Relaxed surfaces of GaAl2InO6 (Cm)

Miller indices refer to the conventional cell with roughly a = 12.3 Å, b = 3.1 Å, c = 5.8 Å, beta = 103.3°. A slab's termination, or an adsorbate's site, needn't be the most stable one. Unless it was free, the lattice is the bulk crystal's, which may come from another functional.

A (010) slab (14 Al, 7 Ga, 7 In and 42 O atoms), relaxed in r2SCAN+rVV10:
70
Lattice="5.8798 0 0 -2.8419 11.9309 0 0 0 23.4997" pbc="T T F"
O 3.492 2.536 6.249
In 2.992 4.313 6.982
O 2.937 6.274 7.036
O 2.892 10.031 6.993
O -0.11 9.486 7.116
O 0.635 1.75 7.244
Ga 4.763 1.908 7.322
O 0.028 6.03 7.335
Al -1.463 10.536 7.422
Al -0.077 7.727 7.634
O 4.266 0.459 8.469
In 1.507 10.212 8.456
O 1.556 3.806 8.625
O 4.537 3.77 8.559
Al 0.083 4.89 8.637
Ga 2.922 7.091 8.63
O -1.232 11.716 8.724
Al 1.346 1.709 8.836
O 1.279 7.98 8.848
O -1.315 7.89 8.915
O 2.895 10.115 10.128
Ga 4.38 1.101 10.184
O 2.672 1.904 10.204
In 3.061 4.038 10.161
O 0.039 5.787 10.233
O 2.891 6.091 10.2
O 0.037 9.793 10.227
O 0.205 1.783 10.257
Al -0.069 7.764 10.31
Al -1.401 10.837 10.271
O 4.266 0.187 11.75
Al 1.338 1.797 11.75
O 1.483 3.748 11.75
O 4.433 3.883 11.75
Al 0.048 4.834 11.75
Ga 2.971 7.051 11.75
O -1.238 7.82 11.75
O 1.265 7.868 11.75
In 1.576 10.032 11.75
O -1.357 11.817 11.75
O 0.205 1.783 13.243
Al -0.069 7.764 13.19
Al -1.401 10.837 13.229
Ga 4.38 1.101 13.316
O 2.672 1.904 13.296
In 3.061 4.038 13.339
O 0.039 5.787 13.267
O 2.891 6.091 13.299
O 0.037 9.793 13.273
O 2.895 10.115 13.372
O -1.315 7.89 14.585
Al 1.346 1.709 14.663
O 1.279 7.98 14.652
O -1.232 11.716 14.775
O 1.556 3.806 14.875
O 4.537 3.77 14.941
Al 0.083 4.89 14.863
Ga 2.922 7.091 14.87
O 4.266 0.459 15.031
In 1.507 10.212 15.044
Al -0.077 7.727 15.866
Al -1.463 10.536 16.078
Ga 4.763 1.908 16.177
O 0.028 6.03 16.164
O 0.635 1.75 16.255
O -0.11 9.486 16.384
In 2.992 4.313 16.518
O 2.937 6.274 16.464
O 2.892 10.031 16.506
O 3.492 2.536 17.251

A (20-1) slab (6 Al, 3 Ga, 3 In and 18 O atoms), relaxed in r2SCAN+rVV10 with the first 10 atoms held:
30
Lattice="3.0532 0 0 1.5266 7.4477 0 0 0 27.4497" pbc="T T F"
Ga 1.527 0.284 11.88
O 3.053 1.132 12.423
O 1.527 3.905 12.657
O 3.053 6.204 12.875
In 3.053 2.752 13.717
Al 1.527 5.567 13.791
O 3.053 4.644 14.774
O 1.527 2.002 14.958
O 1.527 7.017 15.049
Al 1.527 0.356 15.57
O 3.053 4.706 7.182
Ga 1.527 3.958 7.812
O 3.053 0.088 7.963
O 1.527 2.274 8.329
In 3.053 6.375 8.622
Al 3.053 1.498 9.125
O 1.527 5.038 9.575
O 1.527 0.556 10.093
O 3.053 2.933 10.432
Al 1.527 3.741 10.844
Ga 3.053 4.316 16.613
O 1.527 5.18 17.075
O 1.527 0.421 17.343
O 3.053 2.966 17.882
In 1.527 6.676 18.571
Al 1.527 1.791 18.697
O 3.053 1.067 19.44
O 3.053 5.608 19.496
Al 3.053 3.895 19.57
O 1.527 3.213 19.991

A (20-1) slab (10 Al, 5 Ga, 5 In and 30 O atoms), relaxed in r2SCAN+rVV10 with the first 19 atoms held:
50
Lattice="3.0532 0 0 1.5266 7.4477 0 0 0 36.8689" pbc="T T F"
Al 1.527 5.567 13.791
O 3.053 4.644 14.774
O 1.527 2.002 14.958
O 1.527 7.017 15.049
Al 1.527 0.356 15.57
Ga 3.053 4.212 16.589
O 1.527 5.06 17.132
O 1.527 0.385 17.366
O 3.053 2.683 17.585
In 1.527 6.68 18.427
Al 1.527 2.047 18.5
O 3.053 1.124 19.483
O 3.053 5.93 19.667
O 1.527 3.497 19.759
Al 3.053 4.284 20.28
Ga 3.053 0.691 21.299
O 1.527 1.54 21.842
O 3.053 4.313 22.076
O 1.527 6.611 22.295
O 3.053 4.682 7.193
Ga 1.527 3.923 7.808
O 3.053 0.059 8.012
O 1.527 2.247 8.361
In 3.053 6.346 8.67
Al 3.053 1.469 9.166
O 1.527 5 9.573
O 1.527 0.534 10.157
O 3.053 2.89 10.457
Al 1.527 3.712 10.831
Ga 1.527 0.3 11.96
O 3.053 1.107 12.527
O 1.527 3.924 12.612
O 3.053 6.159 12.836
In 3.053 2.774 13.74
In 1.527 3.157 23.166
Al 3.053 5.989 23.227
O 1.527 5.059 24.187
O 1.527 0.008 24.433
O 3.053 2.429 24.418
Al 3.053 0.761 25.025
Ga 1.527 4.717 26.027
O 3.053 5.59 26.493
O 3.053 0.812 26.788
O 1.527 3.371 27.31
In 3.053 7.069 28.011
Al 3.053 2.19 28.132
O 1.527 1.466 28.871
O 1.527 6.004 28.934
Al 1.527 4.291 28.997
O 3.053 3.611 29.422

A (010) slab (22 Al, 11 Ga, 11 In and 66 O atoms), relaxed in r2SCAN+rVV10 with the first 50 atoms held:
110
Lattice="5.8798 0 0 -2.8419 11.9309 0 0 0 29.6062" pbc="T T F"
O 4.367 0.226 11.75
Al 1.387 1.82 11.75
O 1.474 3.83 11.75
O 4.456 3.976 11.75
Al 0.052 4.928 11.75
Ga 3.019 7.196 11.75
O -1.148 7.823 11.75
O 1.306 7.936 11.75
In 1.593 10.084 11.75
O -1.315 11.836 11.75
Ga 4.44 1.23 13.276
O 0.273 1.858 13.276
O 2.727 1.97 13.276
In 3.013 4.118 13.276
O 0.106 5.871 13.276
O 2.946 6.191 13.276
Al -0.034 7.785 13.276
O 0.053 9.795 13.276
O 3.035 9.942 13.276
Al -1.369 10.894 13.276
O 4.367 0.226 14.803
Al 1.387 1.82 14.803
O 1.474 3.83 14.803
O 4.456 3.976 14.803
Al 0.052 4.928 14.803
Ga 3.019 7.196 14.803
O -1.148 7.823 14.803
O 1.306 7.936 14.803
In 1.593 10.084 14.803
O -1.315 11.836 14.803
Ga 4.44 1.23 16.33
O 0.273 1.858 16.33
O 2.727 1.97 16.33
In 3.013 4.118 16.33
O 0.106 5.871 16.33
O 2.946 6.191 16.33
Al -0.034 7.785 16.33
O 0.053 9.795 16.33
O 3.035 9.942 16.33
Al -1.369 10.894 16.33
O 4.367 0.226 17.856
Al 1.387 1.82 17.856
O 1.474 3.83 17.856
O 4.456 3.976 17.856
Al 0.052 4.928 17.856
Ga 3.019 7.196 17.856
O -1.148 7.823 17.856
O 1.306 7.936 17.856
In 1.593 10.084 17.856
O -1.315 11.836 17.856
O 3.531 2.586 6.252
In 3.037 4.365 6.981
O 2.975 6.325 7.043
O 2.929 10.099 6.982
O -0.072 9.539 7.111
O 0.674 1.799 7.255
Ga 4.803 1.959 7.325
O 0.062 6.081 7.329
Al -1.424 10.589 7.42
Al -0.04 7.778 7.63
In 1.547 10.259 8.449
O 4.293 0.511 8.468
O 4.572 3.823 8.564
O 1.595 3.86 8.624
Al 0.121 4.942 8.633
Ga 2.965 7.142 8.638
O -1.198 11.76 8.734
Al 1.388 1.749 8.845
O 1.319 8.032 8.839
O -1.274 7.948 8.915
O 2.923 10.14 10.125
Ga 4.419 1.148 10.181
O 2.714 1.96 10.221
In 3.082 4.114 10.16
O 0.084 5.851 10.219
O 2.931 6.171 10.223
O 0.075 9.837 10.224
O 0.248 1.825 10.263
Al -0.011 7.809 10.306
Al -1.375 10.861 10.273
O 0.248 1.825 19.343
Al -0.011 7.809 19.301
Al -1.375 10.861 19.333
Ga 4.419 1.148 19.425
O 2.714 1.96 19.385
In 3.082 4.114 19.446
O 0.084 5.851 19.388
O 2.931 6.171 19.383
O 0.075 9.837 19.382
O 2.923 10.14 19.482
O -1.274 7.948 20.692
Al 1.388 1.749 20.761
O 1.319 8.032 20.767
O -1.198 11.76 20.872
O 4.572 3.823 21.042
O 1.595 3.86 20.982
Al 0.121 4.942 20.973
Ga 2.965 7.142 20.968
O 4.293 0.511 21.138
In 1.547 10.259 21.157
Al -0.04 7.778 21.976
Al -1.424 10.589 22.187
Ga 4.803 1.959 22.281
O 0.062 6.081 22.277
O 0.674 1.799 22.351
O -0.072 9.539 22.495
In 3.037 4.365 22.625
O 2.975 6.325 22.564
O 2.929 10.099 22.624
O 3.531 2.586 23.354
